Relaxed surfaces of Hf3N4 (I-43d)

Miller indices refer to the conventional cell with roughly a = 6.7 Å. A slab's termination, or an adsorbate's site, needn't be the most stable one. Unless it was free, the lattice is the bulk crystal's, which may come from another functional.

A (100) slab (24 Hf and 32 N atoms), relaxed in r2SCAN with the first 21 atoms held:
56
Lattice="6.7078 0 0 0 6.7078 0 0 0 28.4156" pbc="T T F"
Hf 0.838 0 12.096
Hf 5.869 3.354 12.096
N 1.242 4.596 12.531
N 5.466 5.466 12.531
Hf 3.354 5.031 12.934
N 2.919 0.435 13.337
N 3.789 2.919 13.337
Hf 5.031 0.838 13.773
Hf 1.677 2.515 13.773
N 0.435 0.435 14.208
N 6.273 2.919 14.208
Hf 0 5.031 14.611
N 2.112 4.596 15.014
N 4.596 5.466 15.014
Hf 2.515 0 15.449
Hf 4.192 3.354 15.449
N 4.596 1.242 15.885
N 2.112 2.112 15.885
Hf 0 1.677 16.288
N 6.273 3.789 16.691
N 0.435 6.273 16.691
N 0.873 0.65 7.708
Hf 0.184 5.562 8.057
N 2.104 4.853 8.395
N 4.751 5.398 8.374
Hf 2.889 0.197 8.596
Hf 4.086 3.414 8.874
N 4.713 1.372 9.08
Hf 0.177 1.635 9.431
N 2.29 2.279 9.36
N 6.329 3.687 9.929
N 0.32 6.304 10.084
Hf 1.639 4.245 10.321
Hf 5.003 5.905 10.435
N 2.898 6.405 10.755
N 3.847 3.901 10.908
Hf 3.329 1.734 11.269
N 5.409 1.268 11.749
N 1.234 2.082 11.766
Hf 1.66 4.222 17.051
Hf 5.047 5.839 17.051
N 3.777 3.827 17.553
N 2.932 6.233 17.554
Hf 3.355 1.678 17.766
N 5.422 1.278 18.331
N 1.287 2.073 18.334
Hf 6.002 3.416 18.953
Hf 0.708 6.643 18.95
N 1.274 4.498 19.36
Hf 3.354 5.028 19.418
N 5.434 5.562 19.36
N 2.724 0.378 20.091
N 3.986 2.969 20.087
Hf 4.842 1.003 20.286
Hf 1.869 2.34 20.29
N 0 1.672 20.722

A (110) slab (36 Hf and 48 N atoms), relaxed in r2SCAN:
84
Lattice="6.7078 0 0 0 9.4862 0 0 0 29.2294" pbc="T T F"
Hf 4.27 1.465 7.679
N 6.189 2.18 8.047
N 3.144 6.998 8.016
Hf 5.149 7.316 8.238
N 2.102 0.761 8.408
Hf 1.491 2.785 8.458
N 3.626 3.066 8.683
N 5.341 5.383 8.724
N 0.407 7.915 8.69
N 4.635 9.44 8.902
Hf 6.703 0.398 9.301
N 1.134 4.624 9.344
Hf 3.158 5.359 9.27
Hf 2.558 8.388 9.359
Hf 5.668 3.655 9.708
Hf 0.135 6.455 10.333
N 4.748 7.138 10.435
N 1.245 2.274 10.463
Hf 3.373 1.758 10.633
N 2.195 6.516 10.91
N 5.419 1.683 11.066
N 3.749 4.101 11.06
N 0.373 8.89 11.121
N 2.928 9.4 11.422
N 6.227 4.723 11.613
Hf 1.608 4.093 11.656
Hf 4.996 8.821 11.744
Hf 4.259 5.879 12.131
Hf 0.784 1.157 12.251
Hf 1.743 7.773 12.593
N 2.943 2.316 12.819
Hf 5.063 2.964 12.837
N 6.364 7.105 12.828
N 3.801 7.73 13.344
N 0.444 2.997 13.414
N 2.116 5.338 13.389
N 5.484 0.596 13.495
N 4.603 4.743 14.019
Hf 0.026 5.366 14.012
N 1.31 9.479 13.962
Hf 3.366 0.591 14.171
Hf 2.543 3.557 14.615
Hf 6.065 8.3 14.615
Hf 3.366 6.524 15.058
Hf 0.026 1.749 15.218
N 4.603 2.372 15.211
N 1.31 7.122 15.267
N 5.484 6.518 15.735
N 2.116 1.777 15.841
N 0.444 4.118 15.816
N 3.801 8.871 15.885
N 6.364 0.01 16.401
Hf 5.063 4.151 16.392
N 2.943 4.799 16.411
Hf 1.743 8.828 16.636
Hf 0.784 5.957 16.978
Hf 4.259 1.235 17.098
Hf 4.996 7.78 17.485
N 6.227 2.392 17.616
Hf 1.608 3.021 17.574
N 2.928 7.201 17.808
N 0.373 7.71 18.108
N 3.749 3.014 18.169
N 5.419 5.432 18.163
N 2.195 0.599 18.32
Hf 3.373 5.357 18.596
N 1.245 4.841 18.766
N 4.748 9.463 18.795
Hf 0.135 0.66 18.897
Hf 5.668 3.46 19.522
N 1.134 2.491 19.886
Hf 6.703 6.717 19.929
Hf 2.558 8.213 19.871
Hf 3.158 1.756 19.959
N 4.635 7.161 20.328
N 5.341 1.731 20.506
N 3.626 4.049 20.546
N 0.407 8.686 20.539
Hf 1.491 4.33 20.771
N 2.102 6.353 20.822
Hf 5.149 9.284 20.992
N 3.144 0.117 21.214
N 6.189 4.934 21.183
Hf 4.27 5.649 21.551

A (100) slab (24 Hf and 32 N atoms), relaxed in r2SCAN with the first 21 atoms held:
56
Lattice="6.7078 0 0 0 6.7078 0 0 0 28.0123" pbc="T T F"
Hf 2.515 0 11.692
Hf 4.192 3.354 11.692
N 4.596 1.242 12.128
N 2.112 2.112 12.128
Hf 0 1.677 12.531
N 6.273 3.789 12.934
N 0.435 6.273 12.934
Hf 1.677 4.192 13.369
Hf 5.031 5.869 13.369
N 3.789 3.789 13.805
N 2.919 6.273 13.805
Hf 3.354 1.677 14.208
N 5.466 1.242 14.611
N 1.242 2.112 14.611
Hf 0.838 0 15.046
Hf 5.869 3.354 15.046
N 1.242 4.596 15.481
N 5.466 5.466 15.481
Hf 3.354 5.031 15.885
N 2.919 0.435 16.288
N 3.789 2.919 16.288
Hf 3.354 1.677 7.731
N 5.42 1.352 7.951
N 1.288 2.002 7.951
Hf 6.18 3.364 8.321
Hf 0.528 6.698 8.321
N 1.267 4.661 8.736
N 5.441 5.401 8.736
Hf 3.354 5.031 9.228
N 2.99 0.437 9.547
N 3.718 2.917 9.547
Hf 5.016 0.873 10.011
Hf 1.692 2.481 10.011
N 0.47 0.415 10.397
N 6.238 2.939 10.397
Hf 0 5.031 10.832
N 2.117 4.604 11.255
N 4.59 5.457 11.255
Hf 5.003 0.867 16.683
Hf 1.705 2.487 16.683
N 0.4 0.457 17.106
N 6.308 2.897 17.106
Hf 0 5.031 17.447
N 2.087 4.654 17.972
N 4.621 5.408 17.972
Hf 2.64 0.096 18.578
Hf 4.068 3.258 18.578
N 4.643 1.183 18.863
N 2.064 2.171 18.863
Hf 0 1.677 19.019
N 6.208 3.725 19.632
N 0.5 6.337 19.632
Hf 1.53 4.396 19.934
Hf 5.177 5.665 19.934
N 3.586 4.325 20.45
N 3.122 5.737 20.45

A (321) slab (36 Hf and 48 N atoms), relaxed in r2SCAN with the first 29 atoms held:
84
Lattice="5.8091 0 0 -1.9364 14.4905 0 0 0 26.687" pbc="T T F"
Hf 1.452 13.585 11.542
Hf 0.484 1.423 11.99
N 1.685 3.259 11.982
N -0.251 12.286 12.016
Hf -0.484 4.399 12.214
Hf 0.484 8.022 12.214
N -1.183 9.833 12.214
N 1.722 9.833 12.214
Hf 2.42 5.563 12.439
N 4.59 6.708 12.646
N 3.621 13.953 12.646
N 2.653 0.672 12.878
N 4.59 2.453 12.912
Hf 3.389 11.515 12.887
Hf 3.389 8.41 13.335
N 1.685 7.111 13.809
Hf 0.484 10.738 13.783
N 1.685 12.574 13.775
Hf 2.42 2.846 14.007
N 0.754 4.658 14.007
N 3.658 4.658 14.007
Hf -0.484 13.714 14.007
Hf 4.357 0.388 14.231
N 0.717 1.533 14.438
N -0.251 8.778 14.438
Hf -0.484 6.34 14.679
N 2.653 9.987 14.671
N -1.219 11.769 14.705
Hf 5.325 3.234 15.128
N 4.859 1.991 7.739
N 3.516 13.607 8.355
Hf 3.836 0.286 8.633
Hf 4.311 3.805 8.551
N -0.218 5.5 8.617
N 2.703 6.077 8.726
Hf 2.618 11.737 8.701
Hf 0.669 1.668 8.94
N 2.431 2.819 8.964
N 1.884 9.715 9.047
Hf 1.408 7.631 9.273
N -1.287 11.052 9.367
N 0.877 12.799 9.377
Hf 1.423 4.655 9.586
Hf 4.342 6.476 10.053
N -0.269 3.06 10.177
N -0.382 8.374 10.166
Hf -1.236 13.194 10.195
N 1.761 0.575 10.414
Hf 0.426 10.672 10.442
N 4.617 0.608 10.456
Hf 3.46 9.579 10.509
N 3.62 4.644 10.896
N 2.751 11.908 10.881
Hf 3.327 2.32 11.049
N 2.604 7.648 11.052
N 0.713 5.855 11.171
N 3.695 1.957 15.53
Hf 2.379 5.472 15.535
N 3.606 7.331 15.659
Hf 1.482 8.493 15.733
Hf 2.6 12.033 15.665
N 0.62 13.95 15.913
N 1.634 3.469 16.172
N 3.581 13.932 16.239
Hf 4.394 9.355 16.334
N 0.784 6.55 16.403
N 0.81 10.697 16.364
N 4.633 4.782 16.488
Hf 1.084 1.227 16.606
Hf -0.412 12.354 16.891
Hf 3.396 3.123 17.445
N 3.653 11.157 17.36
Hf 1.842 14.476 17.501
N 5.372 2.326 17.611
Hf 4.162 6.564 17.717
N -0.261 8.471 17.736
Hf 0.471 4.308 17.817
N 2.62 8.573 17.793
N 2.485 1.428 18.129
N 2.461 5.317 18.058
Hf 1.892 10.575 18.132
N 1.181 12.617 18.247
Hf 1.159 7.135 18.408
N -0.28 5.784 19.029

A (211) slab (24 Hf and 32 N atoms), relaxed in r2SCAN with the first 22 atoms held:
56
Lattice="5.8091 0 0 0 9.4862 0 0 0 25.6507" pbc="T T F"
Hf 0.484 0.593 10.936
Hf 3.389 4.15 10.936
N 1.685 5.359 11.608
Hf 5.325 6.522 11.621
Hf 2.42 7.708 11.621
N 4.59 8.871 11.608
Hf 3.389 1.186 11.963
Hf 0.484 3.557 11.963
N 1.685 0 12.674
N 4.59 4.743 12.674
N 5.558 1.756 12.977
N 2.653 2.987 12.977
N 0.754 7.115 13.332
N 3.658 7.115 13.332
Hf 2.42 5.336 13.675
Hf 5.325 8.893 13.675
N 3.621 0.616 14.346
N 0.717 4.128 14.346
Hf 1.452 1.779 14.359
Hf 4.357 2.964 14.359
Hf 5.325 5.929 14.701
Hf 2.42 8.3 14.701
N 2.376 1.461 7.676
N 5.28 3.282 7.676
N 5.773 6.798 7.967
N 2.868 7.431 7.967
Hf 4.604 5.103 8.257
Hf 1.7 9.126 8.257
Hf 4.15 1.874 8.636
Hf 1.245 2.869 8.636
N 5.618 0.439 8.829
N 2.713 4.304 8.829
Hf 1.626 6.188 9.087
Hf 4.53 8.041 9.087
N 5.522 4.763 10.089
N 2.617 9.466 10.089
N 3.639 6.529 10.36
N 0.734 7.7 10.36
N 4.587 2.332 10.676
N 1.682 2.411 10.676
N 0.731 0.059 15.454
N 3.636 4.684 15.454
N 1.703 6.458 15.748
N 4.607 7.771 15.748
Hf 4.226 0.459 16.516
N 2.704 2.304 16.526
N 5.609 2.439 16.526
Hf 1.321 4.284 16.516
Hf 3.324 6.63 17.086
Hf 0.42 7.6 17.086
N 5.413 5.545 17.232
N 2.508 8.684 17.232
Hf 1.222 0.931 17.308
Hf 4.126 3.813 17.308
N 2.597 4.954 18.049
N 5.501 9.275 18.049
